Relaxed structures: P63/mmc Co(0001) on R-3m CdCl2(0001)

9 cells of Co(0001) on 4 of CdCl2(0001), with [2-1-10] along [1-210]; the film is strained by +3.8% and +3.8% in the plane and −4.2% along its normal. The learned potential PET-MAD placed the film on the substrate, for up to three pairs of terminations. DFT then relaxed up to 6 Å on each side of the interface, with the rest of the substrate held and the rest of the film rigid, and the same atoms of each slab alone.

The interface (Cd16Cl32Co54), relaxed in r2SCAN+rVV10:
102
Lattice="7.6803 0 0 -3.8401 6.6513 0 0 0 46.08" pbc="T T F"
Cl 1.917 1.107 6.933
Cl 5.757 1.107 6.933
Cl -0.003 4.432 6.933
Cl 3.837 4.432 6.933
Cd 1.918 3.325 8.377
Cd 5.758 3.325 8.377
Cd -0.002 6.651 8.377
Cd 3.838 6.651 8.377
Cl -0.003 2.217 9.812
Cl 3.838 2.217 9.812
Cl -1.923 5.542 9.812
Cl 1.918 5.542 9.812
Cl 0 0 12.774
Cl 3.84 0 12.774
Cl -1.92 3.326 12.774
Cl 1.92 3.326 12.774
Cd 0 2.217 14.213
Cd 3.84 2.217 14.213
Cd -1.92 5.543 14.213
Cd 1.92 5.543 14.213
Cl 1.92 1.109 15.653
Cl 5.76 1.109 15.653
Cl 0 4.434 15.653
Cl 3.84 4.434 15.653
Cl 0 2.217 18.566
Cl 3.84 2.217 18.566
Cl -1.92 5.543 18.566
Cl 1.92 5.543 18.566
Cd 1.92 1.109 20.005
Cd 5.76 1.109 20.005
Cd 0 4.434 20.005
Cd 3.84 4.434 20.005
Cl 0 0 21.445
Cl 3.84 0 21.445
Cl -1.92 3.326 21.445
Cl 1.92 3.326 21.445
Cl 3.814 4.438 24.12
Cl 1.966 1.074 24.224
Cl 5.655 1.082 24.232
Cl -0.037 4.527 24.231
Cd 7.648 0.01 25.51
Cd 1.886 3.334 25.514
Cd 5.73 3.335 25.535
Cd 3.807 0.01 25.843
Cl -0.027 2.222 27.009
Cl 3.8 2.345 27.07
Cl -2.059 5.5 27.07
Cl 1.986 5.495 27.062
Co 3.728 2.977 29.597
Co -2.653 5.229 29.599
Co 2.426 5.229 29.587
Co -0.115 0.797 29.663
Co 2.445 0.784 29.689
Co 5.006 0.785 29.685
Co -1.386 2.995 29.672
Co 1.153 2.994 29.661
Co -0.116 5.216 29.685
Co 1.162 1.525 31.528
Co 3.724 1.536 31.522
Co 6.287 1.522 31.531
Co -0.113 3.739 31.53
Co 2.456 3.748 31.483
Co 4.991 3.748 31.489
Co 1.178 5.95 31.518
Co 3.724 5.944 31.484
Co -1.407 5.951 31.522
Co -0.117 0.78 33.524
Co 2.446 0.783 33.529
Co 4.999 0.783 33.528
Co -1.402 3.005 33.523
Co 1.167 3.005 33.523
Co 3.722 3.004 33.522
Co -2.679 5.219 33.522
Co -0.118 5.223 33.528
Co 2.444 5.218 33.521
Co 1.165 1.523 35.452
Co 3.725 1.523 35.452
Co 6.285 1.523 35.452
Co -0.115 3.74 35.452
Co 2.445 3.74 35.452
Co 5.005 3.74 35.452
Co -1.395 5.957 35.452
Co 1.165 5.957 35.452
Co 3.725 5.957 35.452
Co -0.115 0.784 37.37
Co 2.445 0.784 37.37
Co 5.005 0.784 37.37
Co -1.395 3.001 37.37
Co 1.165 3.001 37.37
Co 3.725 3.001 37.37
Co -2.675 5.218 37.37
Co -0.115 5.218 37.37
Co 2.445 5.218 37.37
Co 1.165 1.523 39.287
Co 3.725 1.523 39.287
Co 6.285 1.523 39.287
Co -0.115 3.74 39.287
Co 2.445 3.74 39.287
Co 5.005 3.74 39.287
Co -1.395 5.957 39.287
Co 1.165 5.957 39.287
Co 3.725 5.957 39.287

The strained slab of P63/mmc Co(0001) alone (Co54), relaxed in r2SCAN+rVV10:
54
Lattice="7.6803 0 0 -3.8401 6.6513 0 0 0 23.04" pbc="T T F"
Co -0.116 0.784 6.679
Co 2.444 0.784 6.679
Co 5.004 0.784 6.679
Co -1.396 3.001 6.679
Co 1.164 3.001 6.679
Co 3.724 3.001 6.679
Co -2.676 5.218 6.679
Co -0.116 5.218 6.679
Co 2.444 5.218 6.679
Co 1.164 1.523 8.55
Co 3.724 1.523 8.55
Co 6.284 1.523 8.55
Co -0.116 3.74 8.55
Co 2.444 3.74 8.55
Co 5.004 3.74 8.55
Co -1.396 5.957 8.55
Co 1.164 5.957 8.55
Co 3.724 5.957 8.55
Co -0.118 0.785 10.557
Co 2.442 0.785 10.557
Co 5.002 0.785 10.557
Co -1.398 3.002 10.557
Co 1.162 3.002 10.557
Co 3.722 3.002 10.557
Co -2.678 5.219 10.557
Co -0.118 5.219 10.557
Co 2.442 5.219 10.557
Co 1.163 1.524 12.479
Co 3.723 1.524 12.479
Co 6.284 1.524 12.479
Co -0.117 3.741 12.479
Co 2.443 3.741 12.479
Co 5.003 3.741 12.479
Co -1.397 5.958 12.479
Co 1.163 5.958 12.479
Co 3.723 5.958 12.479
Co -0.117 0.784 14.396
Co 2.443 0.784 14.396
Co 5.003 0.784 14.396
Co -1.397 3.002 14.396
Co 1.163 3.002 14.396
Co 3.724 3.002 14.396
Co -2.677 5.219 14.396
Co -0.117 5.219 14.396
Co 2.443 5.219 14.396
Co 1.163 1.524 16.314
Co 3.723 1.524 16.314
Co 6.284 1.524 16.314
Co -0.117 3.741 16.314
Co 2.443 3.741 16.314
Co 5.003 3.741 16.314
Co -1.397 5.958 16.314
Co 1.163 5.958 16.314
Co 3.723 5.958 16.314
